Relaxed structures: Pnma LaAsTe(001) on Pm-3m BaSnO3(100)

1 cell of LaAsTe(001) on 2 of BaSnO3(100), with [010] along [010]; the film is strained by +4.4% and −1.4% in the plane and −1.3% along its normal. The learned potential PET-MAD placed the film on the substrate, for up to three pairs of terminations. DFT then relaxed up to 6 Å on each side of the interface, with the rest of the substrate held and the rest of the film rigid, and the same atoms of each slab alone.

The interface (10 As, 10 Ba, 10 La, 30 O, 10 Sn and 10 Te atoms), relaxed in r2SCAN+rVV10:
80
Lattice="4.1233 0 0 0 8.2465 0 0 0 60.48" pbc="T T F"
O 2.059 2.06 7.846
O 2.059 6.183 7.846
Ba 0.001 4.122 7.97
Ba 0.001 8.245 7.97
O 0 2.06 9.906
Sn 2.061 2.059 9.885
O 2.062 4.122 9.907
O 0 6.183 9.906
Sn 2.061 6.183 9.885
O 2.062 8.245 9.907
O 2.061 2.062 11.956
Ba 4.121 4.12 11.985
O 2.061 6.185 11.956
Ba 4.121 8.244 11.985
O 2.062 0 14.019
O 0 2.062 14.019
Sn 2.062 2.062 14.019
O 2.062 4.123 14.019
O 0 6.185 14.019
Sn 2.062 6.185 14.019
Ba 0 0 16.081
O 2.062 2.062 16.081
Ba 0 4.123 16.081
O 2.062 6.185 16.081
O 2.062 0 18.142
O 0 2.062 18.142
Sn 2.062 2.062 18.142
O 2.062 4.123 18.142
O 0 6.185 18.142
Sn 2.062 6.185 18.142
Ba 0 0 20.204
O 2.062 2.062 20.204
Ba 0 4.123 20.204
O 2.062 6.185 20.204
O 2.062 4.125 22.219
O 2.062 0.003 22.32
O 0 2.051 22.277
Sn 2.062 2.073 22.276
O 0 6.216 22.269
Sn 2.062 6.181 22.262
Ba 0 0.042 24.295
Ba 0 4.113 24.298
O 2.062 6.019 24.329
O 2.062 2.188 24.368
O 2.062 8.221 26.051
O 0.001 2.409 26.344
Sn 2.062 6.273 26.348
Sn 2.062 1.971 26.469
O 0.001 6.04 26.477
O 2.062 4.354 27.021
La 0.001 4.226 28.441
Te 2.062 1.834 29.186
As 0 7.088 29.951
As 2.062 5.642 30.703
Te 0 2.841 32.006
La 2.062 0.241 32.085
La 2.062 4.353 33.963
Te 0 6.916 34.005
As 2.063 1.446 35.124
As 0.005 2.689 35.981
Te 2.06 5.468 37.106
La 0.002 8.032 37.151
Te 2.062 1.346 39.121
La 4.123 3.909 39.072
As 0.001 6.813 40.242
As 2.06 5.571 41.101
Te 0.002 2.796 42.217
La 2.062 0.232 42.262
La 2.062 4.353 44.191
Te 0 6.916 44.233
As 2.063 1.446 45.353
As 0.005 2.689 46.209
Te 2.06 5.468 47.334
La 0.002 8.032 47.379
Te 2.063 1.501 49.14
La 4.122 3.975 49.423
As 0.001 6.837 50.525
As 2.058 5.621 51.479
La 2.064 0.463 52.036
Te 4.121 2.678 52.636

The strained slab of Pnma LaAsTe(001) alone (10 As, 10 La and 10 Te atoms), relaxed in r2SCAN+rVV10:
30
Lattice="4.1233 0 0 0 8.2465 0 0 0 38.4" pbc="T T F"
Te 2.063 1.397 7.298
La 0.002 3.667 7.776
As 0.001 6.805 8.383
As 2.063 5.517 9.379
La 2.063 0.176 10.461
Te 0.002 2.664 10.695
La 2.063 4.38 12.496
Te 0.001 6.943 12.539
As 2.064 1.473 13.658
As 0.006 2.716 14.514
Te 2.061 5.495 15.639
La 0.003 8.059 15.684
La 0 3.936 17.605
Te 2.063 1.373 17.654
As 0.002 6.84 18.776
As 2.061 5.598 19.634
Te 0.003 2.823 20.75
La 2.063 0.259 20.795
La 2.063 4.38 22.725
Te 0.001 6.943 22.767
As 2.064 1.473 23.886
As 0.006 2.716 24.742
Te 2.061 5.495 25.868
La 0.003 8.059 25.912
Te 2.064 1.528 27.673
La 0 4.002 27.956
As 0.002 6.864 29.058
As 2.059 5.648 30.013
La 2.065 0.49 30.569
Te 4.122 2.705 31.169

The interface (10 As, 10 Ba, 10 La, 30 O, 10 Sn and 10 Te atoms), relaxed in r2SCAN+rVV10:
80
Lattice="4.1233 0 0 0 8.2465 0 0 0 60.48" pbc="T T F"
Sn 2.06 2.06 7.822
O 4.122 2.059 7.803
O 2.064 4.122 7.803
Sn 2.06 6.184 7.822
O 4.122 6.182 7.803
O 2.064 8.245 7.803
O 2.062 2.061 9.848
Ba 4.122 4.12 9.795
O 2.062 6.184 9.848
Ba 4.122 8.243 9.795
O 0.001 2.061 11.904
Sn 2.062 2.06 11.91
O 2.064 4.122 11.905
O 0.001 6.184 11.904
Sn 2.062 6.183 11.91
O 2.064 8.245 11.905
Ba 0 0 13.965
O 2.062 2.062 13.965
Ba 0 4.123 13.965
O 2.062 6.185 13.965
O 2.062 0 16.026
O 0 2.062 16.026
Sn 2.062 2.062 16.026
O 2.062 4.123 16.026
O 0 6.185 16.026
Sn 2.062 6.185 16.026
Ba 0 0 18.088
O 2.062 2.062 18.088
Ba 0 4.123 18.088
O 2.062 6.185 18.088
O 2.062 0 20.15
O 0 2.062 20.15
Sn 2.062 2.062 20.15
O 2.062 4.123 20.15
O 0 6.185 20.15
Sn 2.062 6.185 20.15
O 2.062 2.034 22.187
Ba 0 4.153 22.174
O 2.062 6.215 22.235
Ba 0 8.21 22.208
O 0.001 2.034 24.154
Sn 2.062 2.029 24.206
O 2.062 4.159 24.19
O 0.001 6.212 24.38
Sn 2.062 6.21 24.369
O 2.062 8.213 24.355
Ba 0.001 4.019 26.009
O 2.062 2.075 26.191
Ba 0.001 0.307 26.476
O 2.063 6.075 26.582
La 2.065 5.731 28.912
Te 0.004 3.262 29.122
As 2.065 0.573 29.83
As 0.004 7.416 30.694
La 0.005 2.069 32.067
Te 2.066 4.621 32.088
Te 2.066 0.493 34.02
La 0.005 6.177 33.978
As 0.006 3.27 35.14
As 2.071 4.513 35.996
Te 0.003 7.292 37.121
La 2.067 1.609 37.166
Te 0.004 3.17 39.136
La 2.065 5.733 39.087
As 2.067 0.39 40.257
As 0.002 7.395 41.117
Te 2.068 4.62 42.232
La 0.004 2.055 42.277
Te 2.066 0.493 44.249
La 0.005 6.177 44.207
As 0.006 3.27 45.368
As 2.071 4.513 46.224
Te 0.003 7.292 47.35
La 2.067 1.609 47.394
Te 0.006 3.325 49.155
La 2.065 5.798 49.438
As 2.067 0.414 50.54
As 0 7.444 51.495
La 0.007 2.287 52.051
Te 2.063 4.501 52.651
